Relaxed structures from a DFT study of interstitial Ni in B4C (Cm)

They can include metastable forms and reference structures, such as a clean host or a free molecule. Learned potentials proposed many of the starting structures, and made any amorphous part.

A periodic cell (B96C24Ni, charge +2), relaxed in r2SCAN with forces of up to 0.29 eV/Å left:
121
Lattice="-4.8622 0 8.8409 -8.7521 -5.594 -0.0004 8.7521 -5.594 0.0004" pbc="T T T"
B -4.391 -2.807 -0.001
B 0.873 -9.762 0.517
B -3.505 -6.966 0.516
B 0.879 -7.047 0.514
B 5.207 -6.957 0.527
B -3.54 -4.25 0.524
B 0.893 -4.172 0.507
B 5.252 -4.242 0.515
B 0.897 -1.444 0.509
B -1.992 -9.302 1.334
B -1.993 -7.504 1.33
B -6.36 -6.507 1.339
B 2.381 -6.511 1.341
B -6.374 -4.701 1.34
B 2.391 -4.705 1.336
B -2.025 -3.767 1.299
B -2.028 -1.846 1.3
B -0.567 -10.283 1.429
B -4.944 -7.494 1.421
B 3.793 -7.495 1.44
B -0.565 -6.522 1.429
B -0.576 -4.724 1.407
B -4.957 -3.716 1.44
B 3.81 -3.717 1.423
B -0.573 -0.894 1.409
B 0.948 -9.767 2.268
B -7.762 -7.021 2.292
B -3.429 -6.981 2.26
B 0.95 -7.039 2.265
B 5.299 -6.973 2.285
B -3.449 -4.238 2.282
B 0.985 -4.193 2.29
B 5.326 -4.229 2.26
Ni -0.661 -2.803 2.391
B -2.549 -8.402 2.779
B -6.93 -5.587 2.793
B 1.821 -5.624 2.789
B -4.341 -8.402 2.886
B -8.719 -5.587 2.902
B 0.032 -5.63 2.898
B -4.368 -2.81 2.919
B -2.587 -2.807 2.874
C 1.082 -8.402 3.092
C -3.304 -5.616 3.09
C 5.448 -5.595 3.093
C 1.081 -2.816 3.12
B -0.263 -8.405 3.563
B -4.648 -5.602 3.558
B 4.103 -5.605 3.558
C -1.603 -8.402 4.07
C -5.982 -5.595 4.078
C 2.767 -5.61 4.076
C -1.534 -2.807 4.146
B -6.753 -8.397 4.399
C -5.042 -8.398 4.384
C -9.459 -5.578 4.38
B -2.444 -5.622 4.406
C -0.709 -5.633 4.375
B 6.31 -5.591 4.408
B -6.807 -2.808 4.413
C -5.079 -2.805 4.401
B 0.08 -2.857 4.47
B -1.564 -9.754 4.937
B -1.559 -7.051 4.933
B 2.817 -6.968 4.944
B -5.926 -6.946 4.929
B 2.825 -4.26 4.927
B -5.933 -4.24 4.944
B -1.575 -4.199 4.942
B -1.564 -1.416 4.943
B -8.832 -6.49 5.73
B -0.041 -6.517 5.75
B -0.088 -4.716 5.716
B -3.006 -10.29 5.847
B -4.436 -9.309 5.753
B -7.39 -7.496 5.814
B -4.434 -7.498 5.755
B 1.376 -7.494 5.844
B -3.003 -6.516 5.848
B -8.796 -4.691 5.754
B -7.377 -3.712 5.845
B -4.43 -3.708 5.768
B 1.364 -3.698 5.811
B -4.43 -1.908 5.767
B -3.016 -4.702 5.85
B -3.011 -0.916 5.85
B -1.483 -9.771 6.69
B -5.867 -6.967 6.691
B -1.474 -7.028 6.684
B 2.885 -6.98 6.693
B -5.866 -4.229 6.691
B -1.498 -4.189 6.696
B 2.883 -4.241 6.689
B -1.495 -1.424 6.694
B -5.015 -8.402 7.207
B -9.356 -5.603 7.21
B -0.6 -5.602 7.205
B -4.988 -2.807 7.213
B -6.809 -8.401 7.315
B -11.154 -5.603 7.322
B -2.403 -5.609 7.318
B -6.791 -2.808 7.32
C -1.364 -8.394 7.516
C -5.738 -5.608 7.512
C 3.014 -5.601 7.511
C -1.347 -2.808 7.496
B -2.713 -8.404 7.988
B -7.071 -5.583 8.02
B 1.681 -5.625 8.021
B -2.692 -2.804 7.974
C -4.057 -8.404 8.485
C -8.42 -5.602 8.501
C 0.332 -5.604 8.499
C -4.026 -2.807 8.494
C -7.513 -8.399 8.803
C -11.872 -5.597 8.808
B -4.846 -5.607 8.822
C -3.118 -5.609 8.806
C -7.529 -2.808 8.805
B -0.489 -2.808 8.83
B -4.847 -0.012 8.823

A periodic cell (B96C24Ni, charge +2, net moment 2 μB), relaxed in r2SCAN with forces of up to 0.13 eV/Å left:
121
Lattice="-4.8622 0 8.8409 -8.7521 -5.594 -0.0004 8.7521 -5.594 0.0004" pbc="T T T"
B 0.866 -9.738 0.518
B 0.869 -7.041 0.516
B 5.243 -6.956 0.525
B -3.478 -6.939 0.512
B -3.508 -4.232 0.524
B 0.8 -4.19 0.482
B 5.277 -4.249 0.511
B 0.803 -1.4 0.484
B -1.99 -9.287 1.344
B -1.989 -7.499 1.341
B -6.37 -6.399 1.332
B 2.384 -4.79 1.33
B -2.01 -3.698 1.345
B -2.009 -1.899 1.343
B -0.577 -10.265 1.434
B -4.859 -7.477 1.437
B 3.809 -7.488 1.434
B -0.577 -6.513 1.433
B 2.375 -6.531 1.356
B -6.377 -4.656 1.353
B -0.605 -4.701 1.432
B -4.943 -3.697 1.436
B 3.896 -3.707 1.439
Ni 2.092 -2.8 1.371
B -0.605 -0.889 1.436
B 0.935 -9.747 2.279
B -7.876 -6.964 2.312
B -3.408 -6.955 2.29
B 0.935 -7.031 2.277
B 5.317 -6.967 2.277
B -3.434 -4.219 2.277
B 0.873 -4.219 2.312
B 5.345 -4.233 2.289
B -2.528 -8.391 2.802
B -6.945 -5.565 2.807
B 1.807 -5.619 2.806
B -2.559 -2.796 2.793
B -4.298 -8.391 2.938
B -8.756 -5.556 2.918
B -0.005 -5.628 2.917
B -4.354 -2.796 2.909
C 1.071 -8.389 3.103
C -3.299 -5.589 3.105
C 5.452 -5.598 3.106
C 1.101 -2.794 3.12
B -0.273 -2.797 3.539
B -0.261 -8.39 3.609
B -4.639 -5.577 3.592
B 4.111 -5.611 3.594
C -1.603 -8.389 4.095
C -5.987 -5.591 4.078
C 2.763 -5.594 4.079
C -1.596 -2.795 4.077
B -6.792 -8.391 4.446
C -5.06 -8.389 4.401
C -9.458 -5.584 4.401
B -2.429 -5.593 4.423
C -0.704 -5.6 4.402
B -6.805 -2.798 4.419
C -5.079 -2.796 4.391
B -2.43 -0.003 4.424
B 2.812 -6.954 4.943
B -5.931 -6.947 4.946
B -5.937 -4.232 4.943
B -1.554 -4.157 4.941
B 2.824 -4.239 4.945
B -1.551 -1.436 4.942
B -1.565 -9.749 4.952
B -1.56 -7.031 4.952
B -4.42 -9.294 5.765
B -4.421 -7.489 5.763
B -8.797 -6.49 5.764
B -0.051 -6.497 5.77
B -8.804 -4.692 5.766
B -3.003 -4.681 5.848
B -0.046 -4.698 5.763
B -4.427 -3.699 5.752
B -4.428 -1.895 5.751
B -3.004 -10.28 5.852
B -7.378 -7.48 5.855
B 1.371 -7.482 5.852
B -3.002 -6.501 5.853
B -7.38 -3.704 5.854
B 1.376 -3.708 5.857
B -3.002 -0.911 5.852
B -1.488 -9.761 6.696
B -5.86 -6.969 6.689
B -1.486 -7.018 6.695
B 2.887 -6.962 6.687
B -5.863 -4.223 6.687
B -1.483 -4.174 6.688
B 2.895 -4.219 6.688
B -1.481 -1.419 6.688
B -4.982 -8.391 7.205
B -9.367 -5.589 7.213
B -0.614 -5.595 7.214
B -5 -2.796 7.178
B -6.768 -8.391 7.32
B -11.163 -5.59 7.319
B -2.411 -5.597 7.317
B -6.787 -2.797 7.326
C -1.352 -8.39 7.518
C -5.738 -5.598 7.509
C 3.015 -5.59 7.51
C -1.318 -2.796 7.506
B -2.685 -2.794 7.899
B -2.698 -8.39 7.973
B -7.086 -5.579 7.969
B 1.667 -5.609 7.97
C -4.034 -8.391 8.496
C -8.415 -5.586 8.5
C 0.338 -5.6 8.5
C -4.028 -2.793 8.471
B -4.9 -11.156 8.835
B -9.177 -8.392 8.806
C -7.476 -8.39 8.81
B -0.489 -8.392 8.838
C -11.898 -5.576 8.805
B -4.898 -5.625 8.832
C -3.147 -5.608 8.802
C -7.51 -2.797 8.815

A periodic cell (B96C24Ni, charge +4), relaxed in r2SCAN with forces of up to 0.19 eV/Å left:
121
Lattice="-4.8622 0 8.8409 -8.7521 -5.594 -0.0004 8.7521 -5.594 0.0004" pbc="T T T"
B 0.865 -9.749 0.504
B -3.513 -6.959 0.51
B 0.873 -7.036 0.502
B 5.208 -6.915 0.526
B -3.542 -4.27 0.521
B 0.891 -4.158 0.488
B 5.241 -4.23 0.511
B 0.896 -1.44 0.489
B -2.007 -9.286 1.327
B -2.005 -7.501 1.322
B -6.362 -6.495 1.325
B 2.361 -6.48 1.318
B -6.394 -4.716 1.315
B 2.388 -4.696 1.322
B -2.075 -3.702 1.331
B -2.083 -1.897 1.333
B -0.58 -10.277 1.424
B -4.946 -7.492 1.423
B -0.58 -6.507 1.421
B -0.543 -4.736 1.416
B 3.804 -3.697 1.427
B -0.532 -0.856 1.429
B 3.792 -7.488 1.454
B -4.958 -3.693 1.456
B 0.939 -9.746 2.266
B -7.775 -7.011 2.291
B -3.436 -6.969 2.258
B 0.937 -7.035 2.261
B 5.287 -6.956 2.3
B -3.463 -4.234 2.297
B 0.965 -4.179 2.288
B 5.318 -4.221 2.259
Ni -0.6 -2.788 2.316
B -2.552 -8.391 2.781
B -6.928 -5.577 2.803
B 1.818 -5.61 2.8
B -4.342 -8.392 2.892
B -8.719 -5.56 2.916
B 0.027 -5.63 2.91
B -4.396 -2.798 2.935
B -2.604 -2.797 2.872
C 1.072 -8.39 3.08
C -3.309 -5.608 3.088
C 5.441 -5.583 3.092
C 1.072 -2.8 3.15
B -0.271 -8.389 3.568
B -4.649 -5.607 3.573
B 4.098 -5.579 3.573
C -1.611 -8.391 4.07
C -5.99 -5.589 4.08
C 2.757 -5.596 4.077
C -1.523 -2.799 4.106
B -6.748 -8.391 4.404
C -5.044 -8.389 4.385
B 1.926 -8.39 4.414
C -9.464 -5.562 4.376
B -2.449 -5.614 4.399
C -0.715 -5.623 4.371
B 6.304 -5.577 4.403
C -5.103 -2.795 4.401
B 0.093 -2.811 4.607
B -1.57 -9.741 4.934
B -1.568 -7.041 4.93
B 2.802 -6.955 4.943
B -5.929 -6.935 4.931
B 2.824 -4.252 4.93
B -5.948 -4.229 4.941
B -1.565 -4.191 4.919
B -1.56 -1.406 4.921
B -4.437 -9.3 5.75
B -8.843 -6.491 5.721
B -0.047 -6.504 5.745
B -8.801 -4.684 5.748
B -0.094 -4.697 5.712
B -3.011 -10.282 5.843
B -7.389 -7.492 5.822
B -4.435 -7.486 5.751
B 1.363 -7.482 5.844
B -3.01 -6.501 5.844
B -3.021 -4.679 5.836
B -7.388 -3.701 5.845
B -4.441 -3.699 5.759
B 1.364 -3.688 5.823
B -4.443 -1.898 5.757
B -3.017 -0.916 5.838
B -1.486 -9.764 6.685
B -5.869 -6.956 6.692
B -1.478 -7.015 6.68
B 2.876 -6.968 6.688
B -5.876 -4.217 6.687
B -1.504 -4.172 6.686
B 2.882 -4.232 6.691
B -1.505 -1.42 6.687
B -5.018 -8.391 7.206
B -9.366 -5.6 7.205
B -0.61 -5.585 7.199
B -4.997 -2.796 7.205
B -6.807 -8.391 7.323
B -11.161 -5.597 7.309
B -2.41 -5.59 7.306
B -6.796 -2.796 7.316
C -1.369 -8.384 7.512
C -5.748 -5.592 7.506
C 3.003 -5.594 7.507
C -1.352 -2.797 7.489
B -2.722 -8.392 7.973
B -7.09 -5.579 7.986
B 1.662 -5.606 7.99
B -2.702 -2.798 7.952
C -4.064 -8.393 8.482
C -8.43 -5.6 8.495
C 0.32 -5.585 8.495
C -4.035 -2.798 8.485
C -7.524 -8.39 8.797
B -0.505 -8.389 8.825
C -11.884 -5.593 8.792
B -4.861 -5.599 8.81
C -3.13 -5.594 8.79
B 3.889 -5.594 8.811
C -7.545 -2.798 8.795
B -0.502 -2.798 8.824

A periodic cell (B96C24Ni), relaxed in r2SCAN with forces of up to 0.11 eV/Å left:
121
Lattice="-4.8622 0 8.8409 -8.7521 -5.594 -0.0004 8.7521 -5.594 0.0004" pbc="T T T"
B 0.863 -9.741 0.517
B 0.866 -7.041 0.517
B 5.245 -6.954 0.522
B -3.478 -6.948 0.512
B -3.506 -4.233 0.521
B 0.821 -4.177 0.498
B 5.276 -4.24 0.512
B 0.822 -1.416 0.499
B -1.982 -9.289 1.343
B -1.982 -7.494 1.341
B 2.374 -6.529 1.347
B -6.344 -6.408 1.335
B 2.41 -4.782 1.333
B -6.378 -4.662 1.344
B -2.003 -3.699 1.343
B -2.003 -1.897 1.341
B -0.575 -10.266 1.428
B 3.806 -7.488 1.429
B -4.875 -7.425 1.429
B -0.575 -6.512 1.43
B -0.593 -4.702 1.433
B 3.878 -3.758 1.432
B -4.947 -3.695 1.431
Ni 2.121 -2.798 1.389
B -0.593 -0.888 1.435
B 0.932 -9.749 2.269
B -7.857 -6.968 2.296
B -3.404 -6.962 2.283
B 0.932 -7.031 2.268
B 5.316 -6.966 2.272
B -3.436 -4.219 2.27
B 0.896 -4.217 2.298
B 5.348 -4.223 2.282
B -2.527 -8.39 2.793
B -6.954 -5.567 2.794
B 1.799 -5.618 2.795
B -2.563 -2.796 2.789
B -4.307 -8.389 2.912
B -8.749 -5.566 2.912
B 0.004 -5.621 2.913
B -4.355 -2.796 2.901
C 1.072 -8.39 3.097
C -3.294 -5.59 3.103
C 5.458 -5.595 3.104
C 1.071 -2.795 3.138
B -0.262 -8.391 3.592
B -4.646 -5.591 3.557
B 4.107 -5.593 3.558
B -0.282 -2.796 3.562
C -1.599 -8.391 4.093
C -5.986 -5.59 4.068
C 2.766 -5.595 4.068
C -1.615 -2.796 4.079
B -6.801 -8.391 4.442
C -5.064 -8.388 4.391
B 1.942 -8.392 4.414
C -9.459 -5.585 4.399
B -2.433 -5.59 4.428
C -0.707 -5.601 4.4
C -5.08 -2.797 4.387
B -2.433 -0.006 4.428
B -1.561 -7.03 4.949
B 2.815 -6.954 4.936
B -5.93 -6.949 4.938
B -5.937 -4.233 4.936
B 2.823 -4.237 4.937
B -1.563 -9.751 4.951
B -1.561 -4.153 4.951
B -1.56 -1.441 4.95
B -4.421 -9.293 5.757
B -4.42 -7.491 5.755
B 1.367 -7.479 5.842
B -8.807 -6.498 5.768
B -0.055 -6.493 5.764
B -8.807 -4.697 5.763
B -0.053 -4.692 5.768
B -7.386 -3.704 5.844
B -4.429 -3.698 5.757
B -4.429 -1.9 5.755
B -3.002 -10.281 5.851
B -7.374 -7.479 5.855
B -3.002 -6.498 5.853
B -3.004 -4.68 5.855
B 1.378 -3.704 5.858
B -3.005 -0.911 5.856
B -1.489 -9.766 6.696
B -5.856 -6.967 6.684
B -1.489 -7.014 6.694
B 2.881 -6.966 6.68
B -5.872 -4.219 6.68
B -1.491 -4.159 6.702
B 2.896 -4.218 6.683
B -1.49 -1.434 6.7
B -4.978 -8.39 7.197
B -9.368 -5.596 7.21
B -0.616 -5.59 7.21
B -5.009 -2.796 7.181
B -6.761 -8.39 7.32
B -11.165 -5.595 7.32
B -2.413 -5.594 7.322
B -6.793 -2.796 7.312
C -1.356 -8.39 7.517
C -5.735 -5.596 7.507
C 3.018 -5.589 7.506
C -1.352 -2.796 7.527
B -2.701 -8.388 7.983
B -7.079 -5.582 7.971
B 1.674 -5.604 7.972
B -2.641 -2.795 8.214
C -4.085 -2.795 8.447
C -4.04 -8.39 8.49
C -8.409 -5.586 8.494
C 0.344 -5.6 8.494
B -4.881 -11.17 8.832
B -9.175 -8.392 8.809
C -7.468 -8.39 8.809
B -0.488 -8.392 8.837
C -11.902 -5.574 8.803
B -4.881 -5.613 8.832
C -3.149 -5.612 8.805
C -7.51 -2.796 8.81

A periodic cell (B96C24Ni, charge -2), relaxed in r2SCAN with forces of up to 0.14 eV/Å left:
121
Lattice="-4.8622 0 8.8409 -8.7521 -5.594 -0.0004 8.7521 -5.594 0.0004" pbc="T T T"
B -4.353 -8.373 0.004
B -8.744 -5.597 0.019
C -7.018 -5.596 0.005
B 0.956 -7.043 0.44
B 0.874 -9.752 0.544
B -3.478 -6.946 0.532
B 5.266 -6.94 0.499
B -3.499 -4.216 0.516
B 5.269 -4.227 0.505
B 0.916 -4.144 0.509
B 0.871 -1.446 0.557
B -1.98 -9.3 1.345
B -1.954 -7.507 1.338
B -0.478 -6.545 1.33
B 2.443 -6.488 1.277
B -0.511 -4.694 1.328
B 2.428 -4.684 1.306
B -1.972 -3.672 1.295
B -1.986 -1.882 1.337
B -0.566 -10.281 1.443
B -4.935 -7.483 1.436
B 3.834 -7.469 1.396
B -6.385 -6.512 1.385
B -6.39 -4.693 1.37
B -4.958 -3.69 1.415
B 3.833 -3.699 1.413
B -0.569 -0.908 1.45
B 1.064 -7.077 2.156
B 0.908 -9.742 2.317
B -3.421 -6.989 2.269
B 5.324 -6.951 2.256
B -3.456 -4.195 2.254
B 1.011 -4.174 2.26
B 5.333 -4.218 2.262
B 0.9 -1.471 2.337
B 1.888 -5.607 2.729
B -2.532 -8.407 2.806
B 0.165 -5.726 2.795
B -6.955 -5.598 2.808
B -2.552 -2.754 2.799
B -4.34 -8.393 2.892
B -8.743 -5.595 2.922
B -4.358 -2.78 2.882
C 0.994 -8.358 3.092
C -3.349 -5.621 3.078
C 5.455 -5.588 3.097
Ni -1.491 -4.712 3.079
C 0.998 -2.854 3.164
B -4.667 -5.576 3.584
B 4.119 -5.579 3.584
B -0.356 -7.885 3.681
B -0.317 -3.253 3.871
C -1.669 -8.483 4.124
C -0.482 -6.34 4.102
C -5.998 -5.574 4.097
C 2.779 -5.584 4.075
C -1.672 -2.681 4.128
B -2.446 -11.181 4.444
B -6.802 -8.386 4.414
C -5.065 -8.378 4.39
B 1.902 -8.363 4.393
C -9.454 -5.582 4.413
C -5.084 -2.776 4.381
B -2.48 -5.632 4.469
B -1.568 -9.779 4.936
B -1.667 -7.124 4.938
B -5.924 -6.946 4.944
B 2.817 -6.949 4.936
B -5.949 -4.201 4.935
B 2.813 -4.219 4.946
B -1.58 -4.007 5.011
B -1.562 -1.383 4.957
B -0.003 -6.399 5.679
B -4.422 -9.283 5.761
B -4.417 -7.481 5.774
B -8.798 -6.476 5.773
B -8.806 -4.68 5.765
B -0.07 -4.498 5.779
B -7.389 -3.679 5.846
B -4.432 -3.68 5.758
B -4.423 -1.886 5.764
B -3.002 -10.272 5.871
B -7.359 -7.456 5.858
B 1.376 -7.458 5.866
B -3.004 -6.485 5.89
B -2.999 -4.647 5.862
B 1.395 -3.648 5.897
B -3.001 -0.888 5.881
B -5.848 -9.8 6.697
B -1.48 -9.75 6.694
B -10.234 -6.985 6.708
B -5.848 -6.956 6.687
B -1.454 -6.991 6.658
B 2.898 -6.956 6.688
B -5.865 -4.2 6.677
B -1.498 -4.109 6.729
B -0.577 -5.535 7.138
B -4.969 -8.385 7.206
B -9.357 -5.574 7.218
B -4.987 -2.786 7.208
B -6.752 -8.367 7.336
B -2.377 -5.558 7.305
B -6.776 -2.784 7.313
B -11.157 -5.577 7.351
C -1.314 -8.359 7.501
C -5.712 -5.579 7.489
C 3.041 -5.586 7.524
C -1.351 -2.738 7.561
B -2.663 -8.397 7.935
B -7.049 -5.575 7.987
B 1.689 -5.586 7.965
B -2.692 -2.78 8.003
C -3.993 -8.424 8.463
C -8.388 -5.581 8.502
C 0.35 -5.582 8.465
C -4.035 -2.782 8.493
C -7.487 -8.383 8.816
B -0.472 -8.378 8.823
B -4.815 -5.603 8.785
C -3.077 -5.58 8.771
C -7.495 -2.776 8.799

A periodic cell (B96C24Ni, charge -2, net moment 2 μB), relaxed in r2SCAN with forces of up to 0.11 eV/Å left:
121
Lattice="-4.8622 0 8.8409 -8.7521 -5.594 -0.0004 8.7521 -5.594 0.0004" pbc="T T T"
B -0.018 -5.597 -0.001
B 0.866 -9.741 0.513
B -3.481 -6.951 0.515
B 0.87 -7.035 0.512
B 5.244 -6.952 0.52
B -3.511 -4.226 0.513
B 5.272 -4.237 0.511
B 0.817 -4.134 0.505
B 0.828 -1.438 0.499
B -1.968 -9.286 1.346
B -1.962 -7.502 1.349
B 2.374 -6.521 1.345
B -6.334 -6.411 1.328
B 2.417 -4.77 1.316
B -6.382 -4.661 1.331
B -2.006 -3.698 1.341
B -1.999 -1.899 1.342
B -0.574 -10.27 1.427
B 3.801 -7.487 1.426
B -4.866 -7.407 1.433
B -0.568 -6.514 1.44
B -0.591 -4.695 1.43
B 3.886 -3.77 1.427
B -4.958 -3.693 1.422
B -0.586 -0.898 1.437
Ni 2.177 -2.803 1.458
B -3.388 -9.815 2.278
B 0.932 -9.753 2.263
B -3.382 -6.962 2.28
B 0.938 -7.029 2.265
B 5.317 -6.971 2.271
B -3.439 -4.224 2.265
B 0.891 -4.2 2.308
B 0.899 -1.388 2.304
B -2.525 -8.39 2.794
B -6.948 -5.569 2.782
B 1.806 -5.615 2.783
B -2.57 -2.799 2.787
B -4.318 -8.387 2.908
B -8.745 -5.574 2.905
B 0.01 -5.603 2.915
B -4.368 -2.801 2.886
C 1.08 -8.389 3.086
C -3.286 -5.586 3.101
C 5.462 -5.596 3.105
C 1.066 -2.783 3.158
B -0.275 -8.392 3.518
B 4.108 -5.591 3.549
B -4.643 -5.62 3.553
B -0.275 -2.829 3.647
C -1.59 -8.392 4.09
C -5.987 -5.594 4.065
C 2.769 -5.592 4.064
C -1.647 -2.8 4.081
B -6.806 -8.389 4.448
C -5.042 -8.392 4.399
B 1.936 -8.393 4.406
C -9.455 -5.587 4.395
B -2.436 -5.584 4.432
C -0.702 -5.598 4.404
C -5.083 -2.798 4.379
B -2.43 -0.008 4.43
B -1.559 -9.751 4.945
B -5.934 -6.952 4.937
B -1.559 -7.026 4.943
B 2.809 -6.953 4.93
B -5.938 -4.236 4.927
B 2.821 -4.227 4.936
B -1.576 -4.14 4.96
B -1.565 -1.452 4.953
B -4.434 -1.9 5.749
B -4.415 -9.288 5.767
B -4.414 -7.492 5.758
B 1.359 -7.477 5.833
B -8.812 -6.51 5.766
B -0.057 -6.482 5.758
B -8.809 -4.705 5.758
B -0.06 -4.678 5.765
B -7.392 -3.707 5.836
B -4.434 -3.698 5.754
B -2.999 -10.278 5.852
B -7.375 -7.484 5.858
B -3.002 -6.502 5.854
B -3.01 -4.686 5.862
B 1.375 -3.7 5.861
B -3.006 -0.911 5.857
B -1.487 -9.765 6.692
B -5.851 -6.968 6.684
B -1.485 -7.018 6.691
B 2.874 -6.964 6.673
B -5.877 -4.219 6.672
B -1.5 -4.15 6.713
B 2.903 -4.219 6.686
B -1.499 -1.444 6.708
B -4.977 -8.388 7.202
B -9.369 -5.601 7.205
B -0.615 -5.587 7.205
B -5.02 -2.794 7.169
B -6.769 -8.389 7.316
B -11.167 -5.596 7.32
B -2.415 -5.594 7.317
B -6.801 -2.794 7.301
C -1.349 -8.387 7.509
C -5.734 -5.593 7.508
C 3.021 -5.591 7.505
C -1.384 -2.792 7.551
B -2.701 -8.395 7.98
B -7.078 -5.585 7.973
B 1.675 -5.602 7.972
B -2.657 -2.802 8.317
C -4.128 -2.792 8.434
C -4.045 -8.391 8.494
C -8.409 -5.587 8.492
C 0.34 -5.601 8.493
B -9.165 -8.388 8.804
C -7.456 -8.391 8.805
B -0.494 -8.389 8.833
C -11.895 -5.584 8.804
C -3.147 -5.612 8.801
B 3.866 -5.585 8.84
C -7.502 -2.792 8.813

A periodic cell (B96C24Ni, charge -4), relaxed in r2SCAN with forces of up to 0.17 eV/Å left:
121
Lattice="-4.8622 0 8.8409 -8.7521 -5.594 -0.0004 8.7521 -5.594 0.0004" pbc="T T T"
B -0.01 -0.004 0.024
B 0.885 -9.765 0.538
B -3.474 -6.958 0.513
B 0.941 -7.046 0.452
B 5.254 -6.926 0.492
B -3.506 -4.197 0.508
B 5.28 -4.238 0.485
B 0.904 -4.148 0.533
B 0.879 -1.446 0.562
B -1.973 -9.308 1.336
B -1.958 -7.517 1.326
B 2.433 -6.487 1.275
B -0.536 -4.677 1.315
B 2.419 -4.691 1.308
B -1.981 -3.659 1.299
B -1.993 -1.871 1.34
B -0.551 -10.285 1.448
B -4.931 -7.496 1.418
B 3.823 -7.463 1.386
B -6.37 -6.523 1.388
B -0.496 -6.542 1.368
B -6.369 -4.71 1.357
B -4.965 -3.678 1.401
B 3.835 -3.708 1.396
B -0.563 -0.907 1.456
B 1.06 -7.097 2.164
B -3.421 -6.993 2.235
B -3.471 -4.189 2.233
B 5.334 -4.214 2.248
B 5.313 -6.946 2.251
B -7.8 -4.175 2.307
B 0.994 -4.192 2.281
B 0.909 -1.477 2.349
B 1.884 -5.616 2.732
B -2.522 -8.407 2.789
B -6.887 -5.609 2.819
B -2.562 -2.745 2.803
B -4.338 -8.39 2.876
B 0.167 -5.789 2.899
B -8.71 -5.595 2.926
C -3.37 -5.616 2.948
B -4.363 -2.781 2.88
Ni -1.509 -4.802 3.002
C 1.051 -8.406 3.077
C 5.456 -5.579 3.095
C 0.973 -2.871 3.174
B 4.122 -5.576 3.58
B -0.252 -7.934 3.745
B -0.381 -3.326 3.833
B -4.463 -5.497 3.873
C -1.655 -8.446 4.101
C -5.929 -5.565 4.117
C 2.787 -5.588 4.078
C -1.7 -2.664 4.128
C -0.291 -6.482 4.213
B -2.438 -11.165 4.44
C -5.073 -8.378 4.383
B 1.927 -8.371 4.402
C -9.446 -5.564 4.411
C -5.087 -2.775 4.396
B 1.93 -2.79 4.418
B -2.714 -5.537 4.468
B -1.685 -7.004 4.843
B -1.58 -9.739 4.932
B 2.833 -6.953 4.95
B -5.924 -6.933 4.948
B 2.807 -4.215 4.94
B -1.559 -1.374 4.947
B -5.96 -4.207 4.962
B -1.632 -4.051 4.956
B 0.065 -6.369 5.742
B -4.432 -9.288 5.756
B -4.421 -7.502 5.773
B -8.797 -6.461 5.767
B -8.81 -4.658 5.763
B -0.089 -4.511 5.786
B -4.451 -3.657 5.798
B -4.408 -1.882 5.783
B -3.003 -10.264 5.866
B -7.358 -7.448 5.858
B 1.413 -7.427 5.935
B -3.009 -6.502 5.865
B -3.086 -4.629 5.859
B -7.389 -3.655 5.863
B 1.373 -3.645 5.899
B -2.992 -0.877 5.879
B -1.464 -6.971 6.628
B -1.487 -9.735 6.691
B -10.229 -6.973 6.699
B -5.848 -6.963 6.689
B -5.871 -4.193 6.703
B 2.894 -4.215 6.691
B -1.502 -4.107 6.699
B -5.814 -1.361 6.706
B -4.977 -8.396 7.207
B -9.357 -5.561 7.212
B -0.631 -5.53 7.153
B -4.974 -2.779 7.231
B -6.756 -8.374 7.328
B -11.156 -5.571 7.345
B -2.428 -5.535 7.285
B -6.753 -2.777 7.338
C -1.32 -8.345 7.489
C -5.717 -5.59 7.502
C 3.03 -5.583 7.526
C -1.346 -2.728 7.539
B 1.616 -5.667 7.785
B -2.667 -8.362 7.922
B -7.049 -5.564 8.007
B -2.682 -2.816 7.983
C -3.994 -8.427 8.463
C -8.394 -5.573 8.498
C 0.335 -5.581 8.453
C -4.015 -2.789 8.508
B -9.214 -8.381 8.828
C -7.483 -8.398 8.802
B -0.479 -8.363 8.812
C -11.88 -5.604 8.84
B -4.828 -5.609 8.806
C -3.099 -5.576 8.769
C -7.497 -2.756 8.804
